Relaxed crystal structures

Zr2CuAl5 (Pbam), relaxed in r2SCAN:
{"group": "Pbam", "cell": {"a": 5.721, "b": 11.412, "c": 4.058}, "sites": [["Zr", "4g", 0.2358, 0.3705, 0], ["Cu", "2b", 0, 0, 0.5], ["Al", "2d", 0, 0.5, 0.5], ["Al", "4g", 0.2323, 0.1181, 0], ["Al", "4h", 0.0062, 0.7568, 0.5]]}

HfPd2Al5 (I4/mmm), relaxed in r2SCAN:
{"group": "I4/mmm", "cell": {"a": 4.075, "c": 15.003}, "sites": [["Hf", "2a", 0, 0, 0], ["Pd", "4e", 0, 0, 0.2387], ["Al", "2b", 0, 0, 0.5], ["Al", "8g", 0, 0.5, 0.1378]]}

DyCu2Al5 (Immm), relaxed in r2SCAN:
{"group": "Immm", "cell": {"a": 3.918, "b": 7.174, "c": 9.458}, "sites": [["Dy", "2a", 0, 0, 0], ["Cu", "4j", 0.5, 0, 0.2456], ["Al", "2d", 0.5, 0, 0.5], ["Al", "8l", 0, 0.1879, 0.3482]]}

NdCu2Al5 (Immm), relaxed in r2SCAN:
{"group": "Immm", "cell": {"a": 3.994, "b": 7.142, "c": 9.62}, "sites": [["Nd", "2a", 0, 0, 0], ["Cu", "4j", 0.5, 0, 0.2526], ["Al", "2d", 0.5, 0, 0.5], ["Al", "8l", 0, 0.1874, 0.3472]]}

LaPt2Al5 (Immm), relaxed in r2SCAN:
{"group": "Immm", "cell": {"a": 4.136, "b": 7.255, "c": 9.962}, "sites": [["La", "2a", 0, 0, 0], ["Pt", "4j", 0.5, 0, 0.2608], ["Al", "2d", 0.5, 0, 0.5], ["Al", "8l", 0, 0.1887, 0.3459]]}

AcCu2Al5 (Immm), relaxed in r2SCAN:
{"group": "Immm", "cell": {"a": 4.09, "b": 7.204, "c": 9.872}, "sites": [["Ac", "2a", 0, 0, 0], ["Cu", "4j", 0.5, 0, 0.259], ["Al", "2d", 0.5, 0, 0.5], ["Al", "8l", 0, 0.1855, 0.3449]]}
